Relaxed structures: I-42m Ag2ZnSnS4(110) on P21/c SrNb2O6(011)

2 cells of Ag2ZnSnS4(110) on 1 of SrNb2O6(011), with [1-10] along [100]; the film is strained by +1.6% and −0.3% in the plane and −0.8% along its normal. The learned potential PET-MAD placed the film on the substrate, for up to three pairs of terminations. DFT then relaxed up to 6 Å on each side of the interface, with the rest of the substrate held and the rest of the film rigid, and the same atoms of each slab alone.

The interface (24 Ag, 32 Nb, 96 O, 48 S, 12 Sn, 16 Sr and 12 Zn atoms), relaxed in r2SCAN+rVV10:
240
Lattice="7.6884 0 0 0.068 12.3395 0 0 0 57.6" pbc="T T F"
Sr 5.852 2.685 7.143
O 0.457 5.996 7.203
O 3.548 5.989 7.191
Sr 2.015 7.868 7.394
O 2.014 10.557 7.727
O 0.277 3.164 8.066
O 3.728 3.166 8.063
O 5.855 11.012 8.175
O 0.28 0.423 8.44
O 5.845 4.806 8.439
O 4.09 8.848 8.363
O 7.626 8.851 8.355
O 3.631 0.425 8.465
Nb 0.127 10.934 8.464
Nb 3.847 10.937 8.468
Nb 0.146 4.992 8.63
Nb 3.846 4.99 8.626
O 5.824 1.787 9.296
O 2.001 5.1 9.363
Nb 0.125 2.006 9.848
Nb 3.98 2.013 9.845
O 2.005 8.199 9.949
O 4.329 6.471 10.07
O 7.382 6.472 10.08
O 1.997 2.018 10.158
Nb 0.076 8.268 10.17
Nb 4.057 8.282 10.179
O 0.316 10.611 10.249
O 3.693 10.611 10.257
O 4.153 3.711 10.589
O 7.526 3.698 10.579
O 5.856 8.841 10.587
O 4.259 0.98 11.435
O 7.381 0.97 11.412
Sr 5.862 11.292 11.48
Sr 5.845 5.147 11.747
Sr 1.992 4.251 11.778
O 3.563 8.536 12.144
O 0.425 8.552 12.156
Sr 2.012 10.64 12.181
O 1.949 0.755 12.914
O 0.333 5.719 13.047
O 3.654 5.716 13.043
O 4.205 11.376 13.301
O 7.525 11.377 13.307
Nb 3.713 1.162 13.382
Nb 7.643 1.193 13.411
O 5.832 7.374 13.37
O 0.43 3.023 13.501
O 3.501 3.029 13.531
O 5.798 1.372 13.7
Nb 3.748 7.507 13.726
Nb 7.677 7.501 13.685
O 5.842 4.389 14.201
O 1.983 7.645 14.332
Nb 0.148 4.532 14.848
Nb 4.077 4.527 14.807
O 2.026 10.661 14.833
O 4.323 9.005 15.002
O 7.394 9.01 15.033
Nb 0.182 10.841 15.122
O 0.299 0.656 15.226
O 3.62 0.657 15.232
O 1.992 4.659 15.163
Nb 4.111 10.871 15.151
O 4.171 6.318 15.49
O 7.491 6.314 15.486
O 5.876 11.279 15.62
Sr 5.804 1.401 16.388
O 4.289 3.545 16.401
O 7.36 3.524 16.379
Sr 5.838 7.75 16.741
Sr 1.986 6.813 16.773
Sr 1.952 0.822 17.126
O 0.464 11.039 17.135
O 3.535 11.017 17.113
O 1.949 3.284 17.895
O 0.333 8.248 18.028
O 3.654 8.245 18.024
O 4.137 1.566 18.282
O 7.457 1.567 18.288
Nb 3.713 3.691 18.363
Nb 7.643 3.722 18.392
O 5.832 9.903 18.351
O 0.43 5.553 18.482
O 3.501 5.558 18.512
O 5.798 3.901 18.681
Nb 3.748 10.036 18.707
Nb 7.677 10.03 18.666
O 5.842 6.918 19.182
O 1.983 10.174 19.313
O 1.958 0.851 19.815
Nb 0.148 7.061 19.829
Nb 4.077 7.056 19.788
O 4.323 11.534 19.984
O 7.394 11.539 20.014
Nb 0.114 1.03 20.103
Nb 4.043 1.061 20.132
O 1.992 7.188 20.145
O 0.299 3.185 20.207
O 3.62 3.186 20.213
O 4.171 8.847 20.471
O 7.491 8.843 20.467
O 5.808 1.468 20.601
O 7.386 6.005 21.348
Sr 5.832 3.909 21.351
O 4.284 6.037 21.375
Sr 5.839 10.292 21.745
Sr 1.965 9.4 21.76
O 3.474 1.236 22.074
O 0.376 1.258 22.119
Sr 1.938 3.309 22.078
O 1.974 5.763 22.89
O 3.657 10.815 22.914
O 0.305 10.855 22.992
O 4.157 3.985 23.221
Nb 3.757 6.254 23.322
Nb 7.704 6.274 23.346
O 5.766 0.17 23.356
O 7.504 4.035 23.366
O 0.422 8.09 23.443
O 3.493 8.079 23.421
Nb 3.746 0.194 23.646
O 5.807 6.364 23.609
Nb 7.644 0.235 23.671
O 1.929 0.409 24.245
O 5.827 9.451 24.185
Nb 3.975 9.52 24.84
Nb 7.702 9.549 24.893
O 4.189 1.743 25.007
Nb 4.02 3.58 25.002
O 7.44 1.791 25.102
O 2.013 3.471 25.146
O 1.975 9.732 25.081
Nb 0.071 3.61 25.182
O 3.662 5.692 25.175
O 0.294 5.792 25.164
O 4.134 11.371 25.381
O 7.524 11.398 25.507
O 5.759 4.001 25.714
Sr 5.843 6.553 26.273
O 4.169 8.429 26.252
O 7.416 8.523 26.33
Ag 1.992 6.77 26.499
Sr 2.033 11.901 26.521
Ag 5.769 0.093 26.681
S 0.468 4.487 27.682
S 4.355 10.98 28.369
S 5.56 1.567 28.689
S 1.834 7.477 28.901
S 1.615 1.081 29.14
Sn 7.559 2.83 29.228
S 5.555 7.2 29.211
Sn 3.8 8.917 29.335
Zn 7.508 8.356 29.535
Zn 3.581 2.153 29.611
Ag 5.182 11.983 30.74
Ag 1.605 5.776 30.837
Ag 1.499 11.665 31.034
S 3.437 3.841 31.129
Ag 5.419 5.475 31.091
S 7.22 10.003 31.106
S 7.417 3.935 31.359
S 3.424 10.042 31.455
S 1.372 0.936 33.057
S 5.32 0.925 33.057
Sn 3.351 2.337 33.057
Zn 7.19 2.34 33.056
S 1.509 7.095 33.057
S 5.25 7.106 33.057
Zn 3.38 8.509 33.056
Sn 7.229 8.507 33.057
S 7.219 3.755 34.92
S 3.409 9.925 34.92
S 3.374 3.756 35.017
Ag 1.455 5.422 34.974
Ag 5.301 5.42 34.961
S 7.252 9.926 35.017
Ag 1.491 11.59 34.961
Ag 5.333 11.591 34.974
S 1.476 0.925 36.88
S 5.216 0.936 36.881
Zn 3.346 2.34 36.879
Sn 7.195 2.337 36.881
S 1.406 7.106 36.881
S 5.354 7.095 36.88
Sn 3.385 8.507 36.881
Zn 7.224 8.509 36.879
S 3.375 3.755 38.744
S 7.253 9.925 38.744
S 7.218 3.756 38.841
Ag 1.457 5.42 38.785
Ag 5.299 5.422 38.797
S 3.408 9.926 38.841
Ag 1.489 11.591 38.797
Ag 5.335 11.59 38.785
S 1.372 0.936 40.705
S 5.32 0.925 40.704
Sn 3.351 2.337 40.704
Zn 7.19 2.34 40.703
S 1.509 7.095 40.704
S 5.25 7.106 40.705
Zn 3.38 8.509 40.703
Sn 7.229 8.507 40.704
S 7.219 3.755 42.568
Ag 1.455 5.422 42.621
Ag 5.301 5.42 42.608
S 3.409 9.925 42.568
Ag 1.491 11.59 42.608
Ag 5.333 11.591 42.621
S 3.374 3.756 42.664
S 7.252 9.926 42.664
S 1.476 0.925 44.528
S 5.216 0.936 44.528
Zn 3.346 2.34 44.527
Sn 7.195 2.337 44.528
S 1.406 7.106 44.528
S 5.354 7.095 44.528
Sn 3.385 8.507 44.528
Zn 7.224 8.509 44.527
S 3.299 3.721 46.399
S 7.212 3.83 46.449
S 7.177 9.891 46.399
S 3.402 9.999 46.449
Ag 5.174 5.403 46.45
Ag 1.364 11.573 46.45
Ag 1.546 5.563 46.616
Ag 5.425 11.733 46.616
Zn 7.053 2.081 47.882
Zn 3.243 8.251 47.882
S 1.346 1.025 48.311
S 5.224 7.195 48.311
Sn 3.376 2.447 48.498
Sn 7.254 8.617 48.498
S 5.277 0.928 48.625
S 1.467 7.098 48.625
Ag 4.33 5.432 49.592
Ag 0.52 11.601 49.592
S 3.101 3.665 50.467
S 6.979 9.835 50.467

The strained slab of I-42m Ag2ZnSnS4(110) alone (24 Ag, 48 S, 12 Sn and 12 Zn atoms), relaxed in r2SCAN+rVV10:
96
Lattice="7.6884 0 0 0.068 12.3395 0 0 0 38.4" pbc="T T F"
S 6.949 3.705 7.531
S 3.139 9.873 7.532
Ag 0.527 5.452 8.396
Ag 4.407 11.62 8.397
S 1.452 0.966 9.362
S 5.332 7.136 9.362
Sn 7.233 2.487 9.496
Sn 3.425 8.656 9.497
S 5.211 1.054 9.667
S 1.402 7.225 9.667
Zn 3.235 2.115 10.096
Zn 7.114 8.287 10.095
Ag 5.409 5.603 11.37
Ag 1.599 11.772 11.37
S 3.375 3.859 11.543
Ag 1.334 5.442 11.518
S 7.254 10.029 11.544
Ag 5.212 11.611 11.519
S 7.154 3.753 11.598
S 3.344 9.924 11.598
S 1.384 0.964 13.466
S 5.331 0.953 13.465
Sn 3.362 2.365 13.466
Zn 7.202 2.368 13.464
S 1.521 7.123 13.465
S 5.262 7.134 13.466
Zn 3.392 8.538 13.464
Sn 7.241 8.535 13.466
S 7.231 3.783 15.329
S 3.42 9.953 15.329
S 3.385 3.784 15.426
Ag 1.467 5.45 15.382
Ag 5.313 5.448 15.37
S 7.263 9.954 15.426
Ag 1.503 11.618 15.37
Ag 5.345 11.62 15.382
S 1.487 0.953 17.289
S 5.228 0.964 17.29
Zn 3.358 2.368 17.288
Sn 7.207 2.365 17.289
S 1.418 7.134 17.29
S 5.365 7.123 17.289
Sn 3.396 8.535 17.289
Zn 7.236 8.538 17.288
S 3.386 3.783 19.152
S 7.229 3.784 19.249
Ag 1.469 5.448 19.193
Ag 5.311 5.45 19.206
S 3.419 9.954 19.249
S 7.265 9.953 19.152
Ag 1.501 11.62 19.206
Ag 5.347 11.618 19.193
S 1.384 0.964 21.113
S 5.331 0.953 21.113
Sn 3.362 2.365 21.113
Zn 7.202 2.368 21.111
S 1.521 7.123 21.113
S 5.262 7.134 21.113
Zn 3.392 8.538 21.111
Sn 7.241 8.535 21.113
S 7.231 3.783 22.976
Ag 1.467 5.45 23.03
Ag 5.313 5.448 23.017
S 3.42 9.953 22.976
Ag 1.503 11.618 23.017
Ag 5.345 11.62 23.03
S 3.385 3.784 23.073
S 7.263 9.954 23.073
S 1.487 0.953 24.936
S 5.228 0.964 24.937
Zn 3.358 2.368 24.935
Sn 7.207 2.365 24.936
S 1.418 7.134 24.937
S 5.365 7.123 24.936
Sn 3.396 8.535 24.936
Zn 7.236 8.538 24.935
S 3.31 3.749 26.807
S 7.188 9.919 26.807
S 7.224 3.858 26.857
Ag 5.186 5.431 26.859
S 3.414 10.028 26.857
Ag 1.376 11.601 26.859
Ag 1.558 5.591 27.025
Ag 5.436 11.761 27.025
Zn 7.064 2.109 28.291
Zn 3.254 8.279 28.291
S 1.358 1.054 28.72
S 5.236 7.223 28.72
Sn 3.388 2.475 28.907
Sn 7.266 8.645 28.907
S 5.289 0.956 29.034
S 1.479 7.126 29.034
Ag 4.342 5.46 30.001
Ag 0.532 11.63 30.001
S 3.112 3.693 30.875
S 6.99 9.863 30.875

The interface (24 Ag, 32 Nb, 96 O, 48 S, 12 Sn, 16 Sr and 12 Zn atoms), relaxed in r2SCAN+rVV10:
240
Lattice="7.6884 0 0 0.068 12.3395 0 0 0 57.6" pbc="T T F"
Sr 1.991 1.761 6.837
O 0.423 5.968 6.821
O 3.599 5.958 6.822
Sr 2.027 7.786 7.068
O 2.042 10.534 7.315
O 0.285 3.145 7.695
O 3.701 3.142 7.696
O 0.355 0.368 7.929
O 5.856 10.974 7.877
O 3.623 0.388 7.964
O 4.095 8.832 8.019
O 7.663 8.843 7.998
Nb 0.084 10.879 8.103
Nb 3.833 10.868 8.104
Nb 0.107 4.96 8.244
Nb 3.9 4.954 8.251
O 5.848 4.943 8.36
O 5.847 1.675 8.979
O 2.004 5.086 8.959
O 1.982 1.916 9.541
Nb 0.034 1.985 9.483
Nb 4.052 1.98 9.457
O 2.015 8.249 9.621
O 4.233 6.468 9.786
O 7.479 6.474 9.78
Nb 0.081 8.264 9.852
Nb 4.036 8.268 9.862
O 0.306 10.637 9.889
O 3.672 10.629 9.894
O 4.156 3.649 10.24
O 7.541 3.649 10.249
O 5.862 8.827 10.23
O 7.411 0.945 11.068
O 4.222 0.958 11.072
Sr 5.855 11.293 11.126
Sr 1.999 4.279 11.393
Sr 5.846 5.15 11.355
O 0.429 8.57 11.814
O 3.57 8.565 11.809
Sr 2.008 10.664 11.826
O 1.949 0.755 12.562
O 0.333 5.719 12.695
O 3.654 5.716 12.691
O 4.205 11.376 12.95
Nb 3.713 1.162 13.031
O 5.832 7.374 13.018
O 7.525 11.377 12.955
Nb 7.643 1.193 13.06
O 0.43 3.023 13.149
O 3.501 3.029 13.179
O 5.798 1.372 13.348
Nb 7.677 7.501 13.333
Nb 3.748 7.507 13.375
O 5.842 4.389 13.849
O 1.983 7.645 13.981
Nb 0.148 4.532 14.497
Nb 4.077 4.527 14.455
O 2.026 10.661 14.482
O 4.323 9.005 14.651
O 7.394 9.01 14.681
O 1.992 4.659 14.812
Nb 0.182 10.841 14.77
Nb 4.111 10.871 14.799
O 0.299 0.656 14.875
O 3.62 0.657 14.88
O 4.171 6.318 15.139
O 7.491 6.314 15.135
O 5.876 11.279 15.268
Sr 5.804 1.401 16.037
O 4.289 3.545 16.049
O 7.36 3.524 16.027
Sr 1.986 6.813 16.421
Sr 5.838 7.75 16.39
Sr 1.952 0.822 16.774
O 0.464 11.039 16.784
O 3.535 11.017 16.762
O 1.949 3.284 17.543
O 0.333 8.248 17.677
O 3.654 8.245 17.672
O 4.137 1.566 17.931
O 7.457 1.567 17.936
Nb 3.713 3.691 18.012
Nb 7.643 3.722 18.041
O 5.832 9.903 17.999
O 0.43 5.553 18.13
O 3.501 5.558 18.16
O 5.798 3.901 18.329
Nb 7.677 10.03 18.314
Nb 3.748 10.036 18.356
O 5.842 6.918 18.831
O 1.983 10.174 18.962
Nb 4.077 7.056 19.436
O 1.958 0.851 19.463
Nb 0.148 7.061 19.478
O 4.323 11.534 19.632
O 7.394 11.539 19.662
Nb 0.114 1.03 19.751
Nb 4.043 1.061 19.78
O 1.992 7.188 19.793
O 0.299 3.185 19.856
O 3.62 3.186 19.861
O 4.171 8.847 20.12
O 7.491 8.843 20.116
O 5.808 1.468 20.249
Sr 5.817 3.899 21.004
O 4.25 5.999 21.002
O 7.393 5.992 20.999
Sr 1.973 9.424 21.435
Sr 5.835 10.299 21.405
O 0.362 1.266 21.749
O 3.51 1.255 21.728
Sr 1.965 3.296 21.683
O 1.981 5.739 22.585
O 0.278 10.888 22.628
O 3.673 10.876 22.558
O 4.126 3.947 22.933
O 7.518 3.916 22.958
Nb 0.143 6.286 22.958
Nb 3.88 6.284 22.986
O 0.386 8.086 23.042
O 3.588 8.089 23.003
O 5.772 0.274 23.143
O 5.811 6.317 23.191
Nb 3.675 0.241 23.349
Nb 7.668 0.269 23.339
O 1.903 0.521 23.854
O 5.861 9.407 23.85
Nb 3.964 9.593 24.459
Nb 7.731 9.644 24.533
O 1.995 9.668 24.47
Nb 3.946 3.674 24.722
O 4.162 1.807 24.765
O 7.352 1.826 24.818
Nb 7.701 3.669 24.751
O 0.159 5.718 24.783
O 3.751 5.712 24.827
O 1.95 3.557 24.956
O 4.197 11.393 25.01
O 7.479 11.419 25.135
O 5.754 3.974 25.514
Sr 5.871 6.758 25.874
O 4.154 8.548 25.916
O 7.572 8.62 26.027
Sr 5.686 0.433 26.129
Ag 1.994 9.188 27.091
S 0.239 5.064 27.768
S 3.811 10.788 27.948
Ag 6.288 3.483 28.344
S 5.555 7.839 29.191
S 1.481 1.671 29.282
S 5.348 1.548 29.35
S 1.716 8.035 29.406
Sn 3.273 0.036 29.53
Sn 7.537 6.462 29.62
Zn 7.326 0.604 30.016
Zn 3.631 6.919 29.951
Ag 1.534 3.309 31.249
Ag 5.302 9.407 31.176
Ag 5.465 3.359 31.27
S 3.497 5.132 31.395
Ag 1.641 9.601 31.394
S 7.303 11.218 31.472
S 7.366 5.07 31.612
S 3.555 11.239 31.663
Zn 3.441 0.393 33.378
Sn 7.28 0.396 33.379
S 1.571 1.796 33.38
S 5.311 1.808 33.379
Sn 3.47 6.565 33.379
Zn 7.319 6.563 33.378
S 1.501 7.978 33.379
S 5.449 7.966 33.38
S 7.29 5.148 35.243
S 3.48 11.317 35.243
Ag 1.52 3.483 35.283
Ag 5.366 3.481 35.296
S 3.447 5.146 35.34
Ag 1.556 9.65 35.296
Ag 5.398 9.652 35.283
S 7.326 11.316 35.34
Sn 3.436 0.396 37.203
Zn 7.285 0.393 37.202
S 1.467 1.808 37.203
S 5.415 1.796 37.203
Zn 3.475 6.563 37.202
Sn 7.314 6.565 37.203
S 1.605 7.966 37.203
S 5.345 7.978 37.203
Ag 1.522 3.481 39.12
Ag 5.364 3.483 39.107
S 3.446 5.148 39.066
Ag 1.554 9.652 39.107
Ag 5.4 9.65 39.12
S 7.324 11.317 39.066
S 7.292 5.146 39.163
S 3.481 11.316 39.163
Zn 3.441 0.393 41.025
Sn 7.28 0.396 41.027
S 1.571 1.796 41.027
S 5.311 1.808 41.026
Sn 3.47 6.565 41.027
Zn 7.319 6.563 41.025
S 1.501 7.978 41.026
S 5.449 7.966 41.027
Ag 1.52 3.483 42.931
Ag 5.366 3.481 42.944
S 7.29 5.148 42.89
Ag 1.556 9.65 42.944
Ag 5.398 9.652 42.931
S 3.48 11.317 42.89
S 3.447 5.146 42.987
S 7.326 11.316 42.987
Zn 7.285 0.393 44.849
Zn 3.475 6.563 44.849
Sn 3.436 0.396 44.85
S 1.467 1.808 44.85
S 5.415 1.796 44.851
Sn 7.314 6.565 44.85
S 1.605 7.966 44.851
S 5.345 7.978 44.85
S 3.523 5.181 46.721
S 7.401 11.351 46.721
Ag 1.647 3.5 46.773
S 7.297 5.073 46.771
Ag 5.525 9.669 46.773
S 3.487 11.243 46.771
Ag 5.275 3.339 46.939
Ag 1.465 9.509 46.939
Zn 3.578 0.652 48.205
Zn 7.457 6.821 48.205
S 1.597 1.708 48.634
S 5.475 7.877 48.634
Sn 7.255 0.286 48.821
Sn 3.445 6.455 48.821
S 5.354 1.805 48.948
S 1.544 7.974 48.948
Ag 2.491 3.471 49.915
Ag 6.369 9.64 49.915
S 3.72 5.237 50.789
S 7.599 11.407 50.789
